Relaxed structures: Fm-3m Na2S(111) on P42/mnm MgF2(100)

4 cells of Na2S(111) on 5 of MgF2(100), with [10-1] along [010]; the film is strained by +0.2% and −4.6% in the plane and +1.6% along its normal. The learned potential PET-MAD placed the film on the substrate, for up to three pairs of terminations. DFT then relaxed up to 6 Å on each side of the interface, with the rest of the substrate held and the rest of the film rigid, and the same atoms of each slab alone.

The interface (80 F, 40 Mg, 40 Na and 20 S atoms), relaxed in r2SCAN+rVV10:
180
Lattice="0 4.5863 0 -15.1333 0 0 0 0 50.4" pbc="T T F"
F -12.108 1.638 6.543
F -9.081 1.638 6.543
F -6.054 1.638 6.543
F -3.028 1.638 6.543
F -0.001 1.638 6.543
Mg -13.621 2.237 7.526
Mg -10.594 2.237 7.526
Mg -7.567 2.237 7.526
Mg -4.541 2.237 7.526
Mg -1.514 2.237 7.526
F -12.107 3.308 8.372
F -9.08 3.308 8.372
F -6.054 3.308 8.372
F -3.027 3.308 8.372
F 0 3.308 8.372
F -13.621 0.953 8.985
F -10.594 0.953 8.985
F -7.567 0.953 8.985
F -4.541 0.953 8.985
F -1.514 0.953 8.985
Mg -12.107 0.003 9.863
Mg -9.081 0.003 9.863
Mg -6.054 0.003 9.863
Mg -3.027 0.003 9.863
Mg -0.001 0.003 9.863
F -13.62 3.659 10.752
F -10.594 3.659 10.752
F -7.567 3.659 10.752
F -4.54 3.659 10.752
F -1.514 3.659 10.752
F -12.107 1.375 11.273
F -9.08 1.375 11.273
F -6.053 1.375 11.273
F -3.027 1.375 11.273
F 0 1.375 11.273
Mg -13.62 2.293 12.173
Mg -10.593 2.293 12.173
Mg -7.567 2.293 12.173
Mg -4.54 2.293 12.173
Mg -1.513 2.293 12.173
F -12.107 3.198 13.078
F -9.08 3.198 13.078
F -6.053 3.198 13.078
F -3.027 3.198 13.078
F 0 3.198 13.078
F -13.62 0.905 13.561
F -10.593 0.905 13.561
F -7.567 0.905 13.561
F -4.54 0.905 13.561
F -1.513 0.905 13.561
Mg -12.107 0 14.466
Mg -9.08 0 14.466
Mg -6.053 0 14.466
Mg -3.027 0 14.466
Mg 0 0 14.466
F -13.62 3.682 15.371
F -10.593 3.682 15.371
F -7.567 3.682 15.371
F -4.54 3.682 15.371
F -1.513 3.682 15.371
F -12.107 1.388 15.855
F -9.08 1.388 15.855
F -6.053 1.388 15.855
F -3.027 1.388 15.855
F 0 1.388 15.855
Mg -13.62 2.293 16.759
Mg -10.593 2.293 16.759
Mg -7.567 2.293 16.759
Mg -4.54 2.293 16.759
Mg -1.513 2.293 16.759
F -12.107 3.198 17.664
F -9.08 3.198 17.664
F -6.053 3.198 17.664
F -3.027 3.198 17.664
F 0 3.198 17.664
F -13.62 0.905 18.148
F -10.593 0.905 18.148
F -7.567 0.905 18.148
F -4.54 0.905 18.148
F -1.513 0.905 18.148
Mg -12.107 0 19.053
Mg -9.08 0 19.053
Mg -6.053 0 19.053
Mg -3.027 0 19.053
Mg 0 0 19.053
F -13.614 3.659 19.936
F -4.545 3.666 19.932
F -1.516 3.664 19.94
F -10.59 3.662 19.959
F -7.57 3.667 19.976
F -12.1 1.359 20.494
F -9.07 1.372 20.511
F -6.087 1.367 20.49
F -3.014 1.367 20.465
F -0.003 1.358 20.486
Mg -4.549 2.292 21.322
Mg -13.618 2.301 21.355
Mg -10.582 2.301 21.398
Mg -7.581 2.317 21.436
Mg -1.512 2.317 21.366
F -15.119 3.29 22.178
F -12.112 3.251 22.237
F -3.059 3.256 22.193
F -9.101 3.273 22.315
F -6.018 3.252 22.252
F -4.531 0.992 22.768
F -13.64 1.039 22.867
F -10.596 1.015 22.889
F -1.514 1.042 22.864
F -7.571 1.037 22.969
Mg -2.995 4.539 23.633
Mg -12.15 4.539 23.67
Mg -6.025 4.561 23.691
Mg -0.032 4.55 23.669
Mg -9.077 4.538 23.857
F -1.515 3.654 24.443
F -7.492 3.682 24.559
F -13.68 3.86 24.62
F -10.683 4.005 24.754
F -4.481 4.202 24.764
Na -14.941 2.891 26.576
Na -7.388 2.849 26.691
Na -11.249 0.376 26.856
Na -3.77 0.407 26.867
S -8.663 0.551 27.517
S -1.109 0.573 27.509
S -12.478 2.699 27.743
S -4.935 2.714 27.795
Na -9.896 2.789 28.608
Na -2.312 2.813 28.58
Na -13.756 0.463 28.658
Na -6.186 0.464 28.715
Na -8.734 0.514 30.48
Na -1.163 0.523 30.46
Na -12.508 2.773 30.507
Na -4.929 2.775 30.538
S -13.753 0.49 31.49
S -6.192 0.491 31.509
S -9.947 2.802 31.458
S -2.376 2.807 31.459
Na -11.192 0.501 32.451
Na -3.625 0.501 32.451
Na -14.975 2.794 32.451
Na -7.408 2.794 32.451
Na -13.764 0.5 34.308
Na -6.197 0.5 34.308
Na -9.981 2.793 34.308
Na -2.414 2.793 34.308
S -11.216 0.501 35.278
S -3.649 0.501 35.278
S -14.999 2.794 35.278
S -7.433 2.794 35.278
Na -8.669 0.501 36.248
Na -1.103 0.501 36.248
Na -12.453 2.794 36.248
Na -4.886 2.794 36.248
Na -11.242 0.5 38.105
Na -3.675 0.5 38.105
Na -15.025 2.793 38.105
Na -7.458 2.793 38.105
S -8.694 0.501 39.075
S -1.127 0.501 39.075
S -12.477 2.794 39.075
S -4.91 2.794 39.075
Na -13.71 0.5 40.042
Na -6.144 0.5 40.042
Na -9.927 2.793 40.042
Na -2.36 2.793 40.042
Na -8.711 0.503 41.87
Na -1.144 0.503 41.87
Na -12.494 2.796 41.87
Na -4.928 2.796 41.87
S -13.733 0.504 42.878
S -6.167 0.504 42.878
S -9.95 2.797 42.878
S -2.383 2.797 42.878
Na -11.187 0.501 43.781
Na -3.62 0.501 43.781
Na -14.97 2.794 43.781
Na -7.404 2.794 43.781

The strained slab of Fm-3m Na2S(111) alone (40 Na and 20 S atoms), relaxed in r2SCAN+rVV10:
60
Lattice="0 4.5863 0 -15.1333 0 0 0 0 30.24" pbc="T T F"
Na -11.243 0.55 6.632
Na -3.683 0.554 6.624
Na -15.028 2.846 6.63
Na -7.464 2.845 6.628
S -8.694 0.55 7.53
S -1.131 0.556 7.53
S -12.477 2.844 7.533
S -4.914 2.846 7.529
Na -13.72 0.547 8.538
Na -6.151 0.551 8.535
Na -9.933 2.841 8.537
Na -2.376 2.848 8.537
Na -8.735 0.556 10.361
Na -1.168 0.558 10.358
Na -12.514 2.85 10.361
Na -4.951 2.849 10.362
S -13.749 0.557 11.333
S -6.183 0.558 11.332
S -9.965 2.849 11.332
S -2.4 2.85 11.332
Na -11.197 0.556 12.287
Na -3.631 0.556 12.287
Na -14.981 2.85 12.287
Na -7.414 2.85 12.287
Na -13.77 0.555 14.144
Na -6.203 0.555 14.144
Na -9.986 2.849 14.144
Na -2.42 2.849 14.144
S -11.221 0.556 15.114
S -3.655 0.556 15.114
S -15.005 2.849 15.114
S -7.438 2.849 15.114
Na -8.675 0.556 16.084
Na -1.108 0.556 16.084
Na -12.458 2.85 16.084
Na -4.892 2.85 16.084
Na -11.247 0.555 17.941
Na -3.681 0.555 17.941
Na -15.031 2.849 17.941
Na -7.464 2.849 17.941
S -8.699 0.556 18.911
S -1.133 0.556 18.911
S -12.483 2.849 18.911
S -4.916 2.849 18.911
Na -13.716 0.555 19.878
Na -6.149 0.555 19.878
Na -9.933 2.848 19.878
Na -2.366 2.848 19.878
Na -8.717 0.558 21.706
Na -1.15 0.558 21.706
Na -12.5 2.851 21.706
Na -4.933 2.851 21.706
S -13.739 0.559 22.714
S -6.172 0.559 22.714
S -9.956 2.852 22.714
S -2.389 2.852 22.714
Na -11.193 0.557 23.616
Na -3.626 0.557 23.616
Na -14.976 2.85 23.616
Na -7.409 2.85 23.616
